Relaxed structures from a DFT study of MeSO3H adsorbed on hydroxylated anatase TiO2(001), with 4.7 terminal OH per nm²

They can include metastable forms and reference structures, such as a clean host or a free molecule. Learned potentials proposed many of the starting structures, and made any amorphous part.

A slab (CH16O81STi36), relaxed in r2SCAN+rVV10 with the first 63 atoms held:
135
Lattice="11.3252 0 0 0 11.3252 0 0 0 33" pbc="T T F"
H 8.209 0.358 5
H 1.219 0.565 5.51
H 5.074 3.08 5.616
O 7.602 0.597 5.709
H 11.316 2.146 5.725
O 0.296 0.587 5.818
O 3.492 0.589 5.821
H 3.692 1.567 5.768
H 7.426 2.144 5.76
O 11.254 3.138 5.788
O 4.137 3.077 5.883
O 7.269 3.125 5.881
O 0.017 5.879 6.621
O 3.733 5.895 6.627
O 7.56 5.909 6.598
O 11.28 9.149 6.622
O 3.805 9.166 6.598
O 7.571 9.197 6.658
Ti 11.31 4.165 7.205
Ti 3.755 10.856 7.22
Ti 7.536 10.867 7.233
Ti 3.772 4.221 7.28
Ti 7.527 4.213 7.252
Ti 11.322 10.812 7.269
Ti -0.001 7.499 7.414
Ti 3.772 7.538 7.405
Ti 7.549 7.511 7.417
O 9.453 11.131 7.65
O 5.666 11.151 7.643
O 1.909 3.917 7.657
O 9.411 4.004 7.693
O 5.644 4.198 7.778
O 5.663 7.532 7.775
O 9.434 7.519 7.785
O 1.884 7.566 7.78
O 1.871 10.9 7.752
O 3.765 3.738 9.233
O 7.541 3.722 9.218
O 11.323 3.737 9.187
O 7.551 11.246 9.197
O 11.315 11.25 9.237
O 3.781 11.277 9.204
O 3.774 7.502 9.328
O 7.546 7.479 9.333
O 11.324 7.494 9.337
Ti 1.874 3.714 9.639
Ti 9.431 3.734 9.633
Ti 5.655 11.305 9.639
Ti 9.438 11.298 9.65
Ti 5.659 3.75 9.663
Ti 1.887 7.501 9.727
Ti 5.658 7.518 9.728
Ti 9.437 7.51 9.728
Ti 1.89 11.271 9.658
O 1.877 1.839 10.058
O 5.665 1.846 10.059
O 9.434 1.844 10.06
O 1.883 5.615 10.093
O 5.657 5.631 10.125
O 9.435 5.617 10.103
O 1.894 9.389 10.119
O 5.66 9.404 10.093
O 9.427 9.398 10.096
O 9.431 3.725 11.642
O 5.647 11.29 11.622
O 9.467 11.297 11.636
O 1.928 3.728 11.652
O 5.609 3.726 11.672
O 1.86 7.508 11.689
O 5.692 7.526 11.709
O 9.403 7.507 11.706
O 1.847 11.279 11.659
Ti 9.492 1.863 12.045
Ti 5.594 1.834 12.061
Ti 1.894 1.857 12.066
Ti 1.883 5.606 12.092
Ti 5.646 5.588 12.098
Ti 9.437 5.587 12.106
Ti 1.823 9.407 12.077
Ti 5.698 9.412 12.065
Ti 9.413 9.41 12.056
O 7.557 1.814 12.423
O 0.011 1.844 12.454
O 3.755 1.753 12.471
O 7.523 5.591 12.511
O 11.322 5.591 12.489
O 3.79 5.71 12.511
O 3.764 9.419 12.453
O 11.288 9.377 12.504
O 7.547 9.496 12.483
O 5.632 1.774 13.998
O 1.895 1.872 14.033
O 9.468 1.921 14.043
O 1.904 5.749 14.024
O 1.855 9.368 14.04
O 5.674 9.483 14.043
O 9.409 9.469 14.016
O 9.435 5.556 14.063
O 5.621 5.545 14.162
Ti 7.565 1.727 14.286
Ti 3.743 9.426 14.324
Ti 3.764 1.479 14.508
Ti 0.025 1.558 14.457
Ti 0.005 5.907 14.488
Ti 7.54 5.852 14.458
Ti 3.781 6.029 14.492
Ti 11.252 9.379 14.472
Ti 7.539 9.534 14.475
O 7.5 7.556 14.62
O 7.533 0.029 14.868
O 11.318 7.611 14.929
O 0.12 11.217 14.851
O 3.82 7.72 15.036
O 7.38 3.468 15.144
O 3.72 11.103 15.075
H 6.46 3.532 15.44
O 3.83 2.466 15.98
O 0.13 4.981 16.011
O 3.489 5.021 16.033
O 0.064 2.415 16.125
H 3.734 3.457 16.061
H 0.09 3.992 16.131
H 2.567 5.079 16.33
O 7.934 5.651 16.49
O 8.062 9.345 16.472
O 10.502 9.517 16.524
H 0.732 2.085 16.737
H 8.342 4.794 16.668
H 8.483 6.373 16.9
S 9.308 8.99 17.196
O 9.375 7.581 17.532
H 9.157 10.951 18.461
C 9.206 9.892 18.704
H 8.308 9.569 19.226
H 10.096 9.664 19.286
